Relaxed structures: P3121 GaPO4(0001) on P-3m1 CaMg2Bi2(10-11)

4 cells of GaPO4(0001) on 2 of CaMg2Bi2(10-11), with [1-210] along [1-210]; the film is strained by +3.5% and −2.2% in the plane and −0.1% along its normal. The learned potential PET-MAD placed the film on the substrate, for up to three pairs of terminations. DFT then relaxed up to 6 Å on each side of the interface, with the rest of the substrate held and the rest of the film rigid, and the same atoms of each slab alone.

The interface (28 Bi, 14 Ca, 24 Ga, 28 Mg, 96 O and 24 P atoms), relaxed in r2SCAN+rVV10:
214
Lattice="4.7341 0 0 0 17.3598 0 0 0 60.48" pbc="T T F"
Mg 4.728 2.019 7.3
Mg 2.361 10.699 7.3
Bi 2.361 3.544 7.604
Bi 4.728 12.224 7.604
Ca 4.73 5.809 8.163
Bi 2.362 8.034 8.239
Ca 2.363 14.489 8.163
Bi 4.729 16.714 8.239
Mg 2.362 0.822 9.111
Mg 4.729 9.502 9.111
Mg 2.368 3.849 10.529
Mg 0.001 12.529 10.529
Bi 4.733 5.39 11.344
Bi 2.366 14.07 11.344
Ca 2.368 7.703 11.587
Ca 0.001 16.383 11.587
Bi 2.367 1.271 11.995
Bi 0 9.951 11.995
Mg 0 2.792 12.731
Mg 2.367 11.472 12.731
Mg 0 5.819 14.21
Mg 2.367 14.499 14.21
Bi 2.367 7.34 14.946
Bi 0 16.02 14.946
Ca 2.367 0.934 15.277
Ca 0 9.614 15.277
Bi 0 3.208 15.609
Bi 2.367 11.888 15.609
Mg 2.367 4.729 16.345
Mg 0 13.409 16.345
Mg 2.367 7.755 17.824
Mg 0 16.435 17.824
Bi 2.367 0.596 18.559
Bi 0 9.276 18.559
Ca 0 2.87 18.891
Ca 2.367 11.55 18.891
Bi 2.367 5.144 19.223
Bi 0 13.824 19.223
Mg 0 6.665 19.958
Mg 2.367 15.345 19.958
Mg 2.367 1.012 21.437
Mg 0 9.692 21.437
Bi 0 2.533 22.173
Bi 2.367 11.213 22.173
Ca 2.367 4.807 22.505
Ca 0 13.487 22.505
Bi 0 7.081 22.837
Bi 2.367 15.761 22.837
Mg 2.367 8.602 23.572
Mg 0 17.282 23.572
Mg 0 2.949 25.051
Mg 2.367 11.628 25.051
Bi 2.367 4.469 25.787
Bi 0 13.149 25.787
Ca 2.398 15.434 26.037
Ca 4.669 6.769 26.109
Bi 0.023 0.365 26.496
Bi 2.375 9.047 26.513
Mg 2.39 1.906 27.282
Mg 0.045 10.648 27.294
Mg 2.058 4.962 28.589
Mg 0.145 13.906 28.595
Bi 2.573 15.523 29.286
Bi 4.491 6.555 29.454
Ca 0.097 0.293 29.93
Ca 2.228 8.666 29.881
Bi 0.977 11.527 29.962
Bi 2.384 2.529 30.169
Ga 2.287 13.645 31.169
Ga 3.083 5.061 31.269
O 0.808 16.98 32.027
O 1.577 8.47 32.123
O 3.549 12.851 32.369
Mg 0.964 10.29 32.48
O 4.11 4.275 32.617
O 2.039 6.039 32.614
Mg 1.524 1.372 32.753
O 1.782 14.719 32.76
O 3.906 10.464 33.137
O 4.404 1.836 33.218
P 1.498 7.337 33.177
P 1.142 16.014 33.17
P 3.383 11.842 33.483
P 3.83 3.177 33.613
O 0.029 7.161 33.643
O 1.84 11.62 33.795
O 2.276 2.923 33.863
O 4.655 15.684 34.026
O 2.098 16.957 34.064
O 2.194 7.861 34.458
O 4.004 12.393 34.787
O 4.336 3.672 34.977
Ga 3.87 7.746 35.129
Ga 3.55 16.556 35.16
Ga 0.992 12.27 35.336
Ga 1.363 3.565 35.372
O 4.302 9.383 35.842
O 4.253 0.736 35.871
O 1.963 5.185 35.852
O 1.804 13.781 35.888
O 1.27 11.028 36.64
O 3.56 15.38 36.573
O 1.358 2.29 36.666
O 3.746 6.707 36.666
P 2.73 14.182 37.048
P 0.391 1.163 37.063
P 2.817 5.56 37.079
P 0.389 9.836 37.058
O 1.314 0.015 37.494
O 3.681 4.355 37.494
O 1.314 8.695 37.494
O 3.681 13.035 37.494
O 4.219 1.577 38.232
O 1.852 5.917 38.232
O 4.219 10.257 38.232
O 1.852 14.597 38.232
Ga 3.607 3.163 38.879
Ga 1.24 7.503 38.879
Ga 3.607 11.843 38.879
Ga 1.24 16.183 38.879
O 1.914 2.958 39.506
O 4.281 7.298 39.506
O 1.914 11.638 39.506
O 4.281 15.978 39.506
O 4.481 3.729 40.386
O 2.114 8.069 40.386
O 4.481 12.409 40.386
O 2.114 16.749 40.386
P 1.223 3.533 40.751
P 3.59 7.873 40.751
P 1.223 12.213 40.751
P 3.59 16.553 40.751
O 4.13 0.566 41.159
O 1.763 4.906 41.159
O 4.13 9.246 41.159
O 1.763 13.586 41.159
O 1.411 2.539 41.904
O 3.778 6.879 41.904
O 1.411 11.219 41.904
O 3.778 15.559 41.904
Ga 0.392 1.18 42.568
Ga 2.759 5.52 42.568
Ga 0.392 9.86 42.568
Ga 2.759 14.2 42.568
O 3.77 4.169 43.248
O 1.403 8.509 43.248
O 3.77 12.849 43.248
O 1.403 17.189 43.248
O 4.118 1.781 43.971
O 1.751 6.121 43.971
O 4.118 10.461 43.971
O 1.751 14.801 43.971
P 3.574 3.154 44.382
P 1.207 7.494 44.382
P 3.574 11.834 44.382
P 1.207 16.174 44.382
O 2.09 3.006 44.737
O 4.457 7.346 44.737
O 2.09 11.686 44.737
O 4.457 16.026 44.737
O 4.261 3.668 45.653
O 1.894 8.008 45.653
O 4.261 12.348 45.653
O 1.894 16.688 45.653
Ga 1.233 3.532 46.262
Ga 3.6 7.872 46.262
Ga 1.233 12.212 46.262
Ga 3.6 16.552 46.262
O 4.269 0.764 46.885
O 1.901 5.104 46.885
O 4.269 9.444 46.885
O 1.901 13.784 46.885
O 1.271 2.368 47.673
O 3.638 6.708 47.673
O 1.271 11.048 47.673
O 3.638 15.388 47.673
P 0.397 1.176 48.084
P 2.764 5.516 48.084
P 0.397 9.856 48.084
P 2.764 14.195 48.084
O 3.655 4.358 48.537
O 3.655 13.038 48.537
O 1.287 0.025 48.578
O 1.287 8.705 48.578
O 4.213 1.601 49.241
O 1.847 5.926 49.239
O 4.213 10.281 49.241
O 1.847 14.606 49.239
Ga 3.611 3.181 49.937
Ga 3.611 11.861 49.937
Ga 1.275 7.464 49.966
Ga 1.275 16.143 49.966
O 1.929 2.8 50.64
O 1.929 11.48 50.64
O 4.362 7.26 50.694
O 4.362 15.94 50.694
O 2.275 8.463 51.289
O 2.275 17.143 51.289
O 4.522 3.82 51.354
O 4.522 12.5 51.354
P 1.267 3.858 51.791
P 1.267 12.538 51.791
O 4.423 0.784 51.923
Ga 1.426 1.324 51.926
O 1.904 5.166 51.866
P 3.782 8.033 51.907
O 4.423 9.464 51.923
Ga 1.426 10.004 51.926
O 1.904 13.846 51.866
P 3.782 16.713 51.907
O 1.447 2.826 52.971
O 1.447 11.506 52.971
O 3.64 7.383 53.194
O 3.64 16.063 53.194

The strained slab of P3121 GaPO4(0001) alone (24 Ga, 96 O and 24 P atoms), relaxed in r2SCAN+rVV10:
144
Lattice="4.7341 0 0 0 17.3598 0 0 0 34.56" pbc="T T F"
O 1.231 7.989 6.656
O 1.231 16.668 6.657
O 3.753 3.868 6.885
O 3.753 12.548 6.884
Ga 3.71 5.375 7.917
O 1.973 5.905 7.948
P 1.337 7.34 7.945
Ga 3.711 14.055 7.916
O 1.973 14.585 7.947
P 1.337 16.02 7.946
O 4.206 1.537 8.021
O 4.207 10.217 8.019
P 3.568 2.846 8.072
P 3.568 11.526 8.072
O 2.085 2.877 8.496
O 4.555 6.922 8.543
O 2.086 11.557 8.496
O 4.555 15.602 8.542
O 4.222 3.915 9.22
O 1.906 8.11 9.17
O 4.222 12.594 9.22
O 1.906 16.79 9.171
Ga 1.167 3.512 9.911
Ga 3.563 7.921 9.877
Ga 1.167 12.192 9.91
Ga 3.563 16.601 9.877
O 4.17 0.744 10.632
O 1.796 5.07 10.62
O 4.17 9.424 10.632
O 1.796 13.75 10.62
O 1.211 2.356 11.317
O 3.572 6.689 11.26
O 1.211 11.036 11.317
O 3.571 15.368 11.26
P 0.339 1.188 11.784
P 2.7 5.529 11.769
P 0.339 9.868 11.784
P 2.7 14.209 11.769
O 1.278 0.053 12.217
O 3.645 4.393 12.217
O 1.278 8.733 12.217
O 3.645 13.073 12.217
O 4.183 1.614 12.956
O 1.816 5.954 12.956
O 4.183 10.294 12.956
O 1.816 14.634 12.956
Ga 3.571 3.201 13.603
Ga 1.204 7.541 13.603
Ga 3.571 11.881 13.603
Ga 1.204 16.221 13.603
O 1.878 2.996 14.229
O 4.245 7.336 14.229
O 1.878 11.676 14.229
O 4.245 16.016 14.229
O 4.445 3.767 15.109
O 2.078 8.107 15.109
O 4.445 12.447 15.109
O 2.078 16.787 15.109
P 1.187 3.571 15.474
P 3.554 7.911 15.474
P 1.187 12.251 15.474
P 3.554 16.591 15.474
O 4.094 0.604 15.882
O 1.727 4.944 15.882
O 4.094 9.284 15.882
O 1.727 13.624 15.882
O 1.375 2.576 16.627
O 3.742 6.916 16.627
O 1.375 11.256 16.627
O 3.742 15.596 16.627
Ga 0.356 1.218 17.291
Ga 2.723 5.558 17.291
Ga 0.356 9.898 17.291
Ga 2.723 14.238 17.291
O 3.734 4.206 17.971
O 1.367 8.546 17.971
O 3.734 12.886 17.971
O 1.367 17.226 17.971
O 4.082 1.819 18.694
O 1.715 6.159 18.694
O 4.082 10.499 18.694
O 1.715 14.839 18.694
P 3.537 3.192 19.105
P 1.17 7.532 19.105
P 3.537 11.872 19.105
P 1.17 16.212 19.105
O 2.053 3.044 19.46
O 4.42 7.384 19.46
O 2.053 11.724 19.46
O 4.42 16.064 19.46
O 4.225 3.706 20.376
O 1.858 8.046 20.376
O 4.225 12.386 20.376
O 1.858 16.726 20.376
Ga 1.197 3.57 20.986
Ga 3.564 7.91 20.986
Ga 1.197 12.25 20.986
Ga 3.564 16.59 20.986
O 4.232 0.802 21.608
O 1.865 5.142 21.608
O 4.232 9.482 21.608
O 1.865 13.822 21.608
O 1.235 2.406 22.396
O 3.602 6.746 22.396
O 1.235 11.086 22.396
O 3.602 15.425 22.396
P 0.361 1.213 22.807
P 2.728 5.553 22.807
P 0.361 9.893 22.807
P 2.728 14.233 22.807
O 1.251 0.062 23.302
O 3.619 4.396 23.261
O 1.251 8.742 23.302
O 3.619 13.076 23.261
O 4.177 1.638 23.964
O 1.811 5.964 23.962
O 4.177 10.318 23.964
O 1.811 14.644 23.962
Ga 3.575 3.219 24.66
Ga 1.238 7.501 24.69
Ga 3.575 11.899 24.66
Ga 1.238 16.181 24.69
O 1.893 2.838 25.363
O 4.326 7.297 25.418
O 1.893 11.517 25.363
O 4.326 15.977 25.418
O 2.239 8.5 26.013
O 2.239 17.18 26.013
O 4.486 3.858 26.077
O 4.486 12.538 26.077
P 1.231 3.896 26.514
P 1.231 12.575 26.514
O 4.387 0.821 26.646
Ga 1.39 1.362 26.649
O 1.868 5.203 26.59
P 3.746 8.07 26.631
O 4.387 9.501 26.646
Ga 1.39 10.041 26.649
O 1.868 13.883 26.59
P 3.746 16.75 26.631
O 1.411 2.863 27.694
O 1.411 11.543 27.694
O 3.604 7.42 27.918
O 3.604 16.1 27.918
